Relaxed structures from a DFT study of the reaction O-Hf(NEtMe)3* + iPrOH → O-Hf(NEtMe)2(OiPr)* + HNEtMe (co-reactant's ligand exchange; following O-H* + Hf(NEtMe)4 → O-Hf(NEtMe)3* + HNEtMe; the grafted Hf is bonded to one O and one OH of the surface) on α-cristobalite SiO2(101) with 4.9 single silanols per nm²

They can include metastable forms and reference structures, such as a clean host or a free molecule. Learned potentials proposed many of the starting structures, and made any amorphous part.

A slab (C9H38HfN2O65Si32), relaxed in r2SCAN+rVV10 with the first 40 atoms held:
147
Lattice="12.8567 0 0 -2.0524 12.6918 0 0 0 27.5" pbc="T T F"
H 7.08 2.814 6
H 3.353 5.987 6
H -0.375 9.16 6
H 8.755 12.333 6
H 1.73 0.184 6.474
H 10.859 3.357 6.474
H 7.132 6.53 6.474
H 3.405 9.703 6.474
O 5.86 1.102 7.332
O 2.133 4.275 7.332
O 11.262 7.448 7.332
O 7.535 10.621 7.332
Si 6.589 2.542 7.355
Si 2.862 5.715 7.355
Si -0.866 8.888 7.355
Si 8.264 12.061 7.355
Si 2.254 0.295 7.843
O 9.267 0.518 7.773
Si 11.383 3.467 7.843
O 5.539 3.691 7.773
Si 7.656 6.64 7.843
O 1.812 6.864 7.773
Si 3.929 9.813 7.843
O 10.941 10.037 7.773
O 0 2.816 7.898
O 9.129 5.989 7.898
O 5.402 9.162 7.898
O 1.675 12.335 7.898
Si 5.232 0.017 8.345
O 2.383 1.84 8.29
Si 1.505 3.19 8.345
O 11.512 5.013 8.29
Si 10.634 6.363 8.345
O 7.785 8.186 8.29
Si 6.907 9.536 8.345
O 4.058 11.358 8.29
O 7.806 2.577 8.414
O 4.078 5.75 8.414
O 0.351 8.923 8.414
O 9.481 12.096 8.414
Si 9.105 1.719 8.852
O 10.407 2.674 8.865
Si 5.38 4.894 8.851
O 6.681 5.851 8.862
Si 1.65 8.063 8.851
O 2.952 9.02 8.863
Si 10.781 11.238 8.854
O -0.776 12.195 8.863
O 5.225 0.677 9.818
O 1.524 3.819 9.829
O 10.65 6.999 9.827
O 6.932 10.186 9.821
O 8.906 1.141 10.35
O 1.461 7.455 10.335
O 5.21 4.333 10.356
O 10.591 10.664 10.353
O 5.475 8.516 11.222
O 1.722 11.717 11.235
Si 4.551 0.443 11.265
O 0.053 2.172 11.255
Si 0.852 3.582 11.273
O 9.212 5.34 11.269
Si 9.99 6.761 11.275
Si 6.262 9.929 11.258
O 3.562 1.658 11.644
O -0.161 4.801 11.593
O 8.971 7.968 11.612
O 5.23 11.125 11.601
Si 9.395 1.343 11.881
Si 5.677 4.556 11.89
Si 1.94 7.694 11.865
Si 11.082 10.866 11.886
O 10.861 0.724 12.117
O 3.413 7.083 12.121
O -0.309 10.247 12.122
O 7.141 3.932 12.163
O 2.065 9.263 12.186
O 9.507 2.904 12.267
O 5.806 6.121 12.27
O -1.665 12.433 12.267
O 5.752 0.462 12.359
Si 12.405 1.114 12.381
O 1.997 3.603 12.412
Si 8.693 4.292 12.398
O 11.154 6.79 12.399
Si 4.951 7.486 12.366
O 7.419 9.957 12.388
Si 1.244 10.646 12.371
Si -0.379 5.924 12.742
Si 8.745 9.1 12.75
Si 5.002 12.277 12.706
O 8.341 0.551 12.831
Si 3.343 2.788 12.797
O 4.612 3.796 12.832
O 0.893 6.919 12.829
O 10.019 10.09 12.835
O 5.155 8.204 13.821
O 1.565 11.262 13.804
O -0.257 1.788 13.851
O 8.93 4.944 13.874
O 4.633 11.564 14.147
H 9.847 4.931 14.184
O -0.729 5.203 14.161
H 6.055 8.168 14.174
O 8.383 8.401 14.177
H 0.586 1.619 14.292
O 3.065 2.153 14.252
H -0.3 4.361 14.348
H 4.848 10.626 14.254
H 6.529 2.212 14.357
H 8.81 7.565 14.388
H 3.829 1.835 14.791
H -0.538 12.273 14.807
C 6.308 2.038 15.42
Hf 2.496 11.927 15.419
O 5.257 1.077 15.491
H 4.939 3.714 15.553
H 7.901 0.587 15.653
H 6.619 4.105 15.937
H -0.96 10.106 15.913
H 10.424 11.086 15.893
C -0.592 12.235 15.899
H 8.361 2.248 16.036
C 5.841 3.344 16.041
C 7.555 1.514 16.109
H 1.651 9.322 16.085
H 0.941 0.46 16.227
C -1.421 11.018 16.3
H 3.095 8.367 16.378
N 0.76 12.232 16.431
N 3.36 10.444 16.507
H 5.22 9.445 16.634
C 2.541 9.254 16.723
H 5.291 11.21 16.788
C 4.7 10.328 17.04
H 5.63 3.199 17.103
H 7.348 1.333 17.167
H -1.499 10.926 17.385
C 0.832 12.689 17.805
H 2.548 1.04 17.903
H 4.716 10.233 18.134
C 2.087 9.059 18.166
H 1.862 12.642 18.172
H 1.475 8.159 18.256
H 1.494 9.914 18.492
H 0.226 12.077 18.488
H 2.937 8.951 18.842

A slab (C9H38HfN2O65Si32), relaxed in r2SCAN+rVV10 with the first 40 atoms held:
147
Lattice="12.8567 0 0 -2.0524 12.6918 0 0 0 27.5" pbc="T T F"
H 7.08 2.814 6
H 3.353 5.987 6
H -0.375 9.16 6
H 8.755 12.333 6
H 1.73 0.184 6.474
H 10.859 3.357 6.474
H 7.132 6.53 6.474
H 3.405 9.703 6.474
O 5.86 1.102 7.332
O 2.133 4.275 7.332
O 11.262 7.448 7.332
O 7.535 10.621 7.332
Si 6.589 2.542 7.355
Si 2.862 5.715 7.355
Si -0.866 8.888 7.355
Si 8.264 12.061 7.355
Si 2.254 0.294 7.843
O 9.266 0.518 7.774
Si 11.383 3.467 7.843
O 5.539 3.691 7.774
Si 7.656 6.64 7.843
O 1.812 6.864 7.774
Si 3.929 9.813 7.843
O 10.942 10.037 7.774
O 0 2.816 7.898
O 9.129 5.989 7.898
O 5.402 9.162 7.898
O 1.675 12.335 7.898
Si 5.232 0.017 8.345
O 2.383 1.84 8.29
Si 1.505 3.19 8.345
O 11.512 5.013 8.29
Si 10.634 6.363 8.345
O 7.785 8.186 8.29
Si 6.907 9.536 8.345
O 4.058 11.358 8.29
O 7.806 2.577 8.414
O 4.078 5.75 8.414
O 0.351 8.923 8.414
O 9.48 12.096 8.414
Si 1.651 8.063 8.85
Si 9.107 1.719 8.853
O 10.407 2.677 8.865
Si 5.379 4.893 8.853
O 6.68 5.85 8.863
O 2.951 9.021 8.863
Si 10.78 11.238 8.853
O -0.776 12.195 8.863
O 5.222 0.665 9.822
O 1.518 3.839 9.819
O 10.65 7.007 9.824
O 6.918 10.192 9.82
O 1.47 7.451 10.333
O 10.586 10.659 10.348
O 8.938 1.142 10.356
O 5.204 4.324 10.356
O 5.446 8.551 11.234
Si 4.553 0.469 11.277
O 0.07 2.194 11.263
Si 0.848 3.616 11.264
O 9.187 5.369 11.257
Si 9.977 6.783 11.267
Si 6.244 9.959 11.262
O 1.704 11.756 11.3
O 3.573 1.706 11.613
O -0.176 4.826 11.584
O 8.963 7.996 11.595
O 5.231 11.168 11.614
Si 9.414 1.37 11.89
Si 5.672 4.562 11.889
Si 1.937 7.707 11.863
Si 11.077 10.873 11.879
O -0.32 10.241 12.12
O 10.881 0.768 12.173
O 9.513 2.939 12.249
O 7.136 3.942 12.167
O 5.802 6.135 12.233
O 3.405 7.098 12.151
O 2.062 9.28 12.164
O -1.655 12.442 12.237
O 5.757 0.507 12.364
Si 12.437 1.132 12.393
O 2.004 3.666 12.39
Si 8.686 4.316 12.39
O 11.133 6.806 12.399
Si 4.949 7.497 12.368
O 7.405 9.977 12.389
Si 1.226 10.649 12.399
Si -0.393 5.947 12.735
Si 8.734 9.121 12.74
Si 5.005 12.325 12.72
O 8.353 0.588 12.836
Si 3.332 2.82 12.774
O 0.876 6.944 12.822
O 10.006 10.112 12.831
O 4.611 3.816 12.851
O 5.188 8.178 13.833
O -0.164 1.78 13.866
O 8.931 4.973 13.862
O 1.515 11.202 13.864
H 0.756 1.768 14.172
O 2.984 2.152 14.198
H 9.847 4.948 14.173
O -0.735 5.228 14.159
H 6.102 8.158 14.15
O 8.372 8.409 14.162
O 4.642 11.622 14.166
H 4.959 10.723 14.331
H -0.291 4.396 14.355
H 8.814 7.58 14.371
H 6.848 2.37 14.525
H 3.693 1.642 14.676
H 2.49 8.511 14.732
H -1.034 10.666 15.107
H 2.048 0.211 15.542
O 4.894 0.889 15.51
Hf 2.503 11.627 15.528
H 10.62 11.892 15.54
C 6.911 2.2 15.601
H 7.546 1.327 15.776
C 2.253 8.361 15.788
H 2.059 7.298 15.935
C -1.388 11.313 15.913
H 4.916 2.871 15.976
H 1.33 8.904 16.015
H 7.386 3.071 16.055
C 5.525 1.979 16.18
H 4.304 8.247 16.401
C -0.265 12.238 16.374
N 3.683 10.245 16.462
C 3.407 8.833 16.653
H 11.109 10.679 16.725
H 5.776 10.088 16.772
N 0.94 11.539 16.807
H 5.117 11.716 16.939
C 4.903 10.658 17.127
H 1.426 0.202 17.182
C 5.535 1.732 17.678
H 3.192 8.627 17.715
H 6.156 0.865 17.921
H 4.523 1.542 18.039
H 0.049 10.041 18.028
C 0.784 10.857 18.072
H 5.94 2.595 18.21
H 4.848 10.521 18.216
H 1.737 10.427 18.383
H 0.451 11.55 18.859

A slab (C9H38HfN2O65Si32), relaxed in r2SCAN+rVV10 with the first 40 atoms held:
147
Lattice="12.8567 0 0 -2.0524 12.6918 0 0 0 27.5" pbc="T T F"
H 7.08 2.814 6
H 3.353 5.987 6
H -0.375 9.16 6
H 8.755 12.333 6
H 1.73 0.184 6.474
H 10.859 3.357 6.474
H 7.132 6.53 6.474
H 3.405 9.703 6.474
O 5.86 1.102 7.332
O 2.133 4.275 7.332
O 11.262 7.448 7.332
O 7.535 10.621 7.332
Si 6.589 2.542 7.355
Si 2.862 5.715 7.355
Si -0.866 8.888 7.355
Si 8.264 12.061 7.355
Si 2.254 0.295 7.843
O 9.267 0.518 7.773
Si 11.383 3.467 7.843
O 5.539 3.691 7.773
Si 7.656 6.64 7.843
O 1.812 6.864 7.773
Si 3.929 9.813 7.843
O 10.941 10.037 7.773
O 0 2.816 7.898
O 9.129 5.989 7.898
O 5.402 9.162 7.898
O 1.675 12.335 7.898
Si 5.232 0.017 8.345
O 2.383 1.84 8.29
Si 1.505 3.19 8.345
O 11.512 5.013 8.29
Si 10.634 6.363 8.345
O 7.785 8.186 8.29
Si 6.907 9.536 8.345
O 4.058 11.358 8.29
O 7.806 2.577 8.414
O 4.078 5.75 8.414
O 0.351 8.923 8.414
O 9.481 12.096 8.414
Si 1.647 8.064 8.849
Si 10.778 11.24 8.847
Si 9.108 1.719 8.853
O 10.408 2.677 8.864
Si 5.376 4.893 8.859
O 6.682 5.845 8.864
O 2.953 9.017 8.866
O -0.772 12.191 8.864
O 1.535 3.869 9.8
O 10.644 7.001 9.829
O 6.993 10.149 9.825
O 5.228 0.614 9.856
O 1.413 7.489 10.34
O 10.561 10.679 10.344
O 8.937 1.143 10.353
O 5.18 4.347 10.37
O 0.159 2.125 11.179
Si 0.885 3.573 11.235
O 5.482 8.521 11.244
Si 4.63 0.369 11.338
O 9.225 5.344 11.284
Si 10.007 6.761 11.29
Si 6.311 9.913 11.258
O 1.794 11.644 11.355
O 5.322 11.162 11.509
O -0.185 4.724 11.6
O 3.624 1.569 11.735
O 9 7.968 11.656
Si 9.434 1.353 11.882
Si 5.668 4.541 11.906
Si 1.936 7.638 11.862
Si 11.085 10.867 11.86
O 3.418 7.024 11.996
O -0.318 10.193 12.028
O 10.921 0.764 12.111
O 7.139 3.914 12.11
Si 12.473 1.123 12.338
O 9.522 2.916 12.265
O 2.066 3.627 12.328
O 5.782 6.1 12.327
O 2.044 9.186 12.317
O -1.613 12.425 12.269
O 5.818 0.366 12.445
Si 8.679 4.288 12.392
O 11.196 6.765 12.389
Si 4.929 7.471 12.356
O 7.439 9.908 12.413
Si 1.206 10.566 12.413
Si -0.373 5.857 12.744
Si 5.114 12.203 12.728
O 8.409 0.546 12.839
Si 3.353 2.764 12.798
O 0.929 6.813 12.826
Si 8.793 9.104 12.798
O 10.039 10.13 12.843
O 4.64 3.741 12.869
O -0.149 1.859 13.78
O 5.086 8.133 13.832
O 8.829 4.924 13.88
H 5.011 9.096 13.907
O 1.323 11.151 13.911
H 0.783 1.93 14.048
O 4.981 11.259 14.037
O 2.86 2.218 14.237
H -0.475 4.204 14.237
O -0.705 5.139 14.169
H 9.727 5.091 14.19
O 8.687 8.465 14.282
H 8.004 7.802 14.418
H 0.179 8.542 14.645
H 3.199 1.496 14.812
H -1.101 9.737 14.939
H 4.501 11.504 14.855
H 11.43 8.028 15.169
C -0.664 8.799 15.29
H 1.122 0.066 15.564
Hf 1.681 11.335 15.817
H 1.297 1.682 16.22
H 5.26 9.338 16.316
O 3.572 11.444 16.294
H 6.285 11.67 16.288
N 3.001 0.473 16.393
C 1.54 0.628 16.41
C -0.23 8.903 16.736
N 0.752 9.952 16.945
H 3.426 2.445 17.014
H 0.183 7.94 17.073
H 7.566 0.283 17.208
H 4.762 1.3 17.181
C 5.753 11.91 17.21
C 3.681 1.411 17.279
H 3.837 9.017 17.317
C 4.766 9.586 17.257
C 4.492 11.075 17.336
H -1.107 9.101 17.374
H 12.638 0.37 17.627
C 0.853 0.174 17.692
H -1.057 11.795 17.846
H 5.418 9.274 18.075
H 6.417 11.709 18.052
H 3.421 1.265 18.335
C 1.127 10.088 18.343
H 4.008 11.307 18.294
H 1.79 10.952 18.494
H 1.235 0.706 18.565
H 1.66 9.204 18.716
H 0.25 10.252 18.984
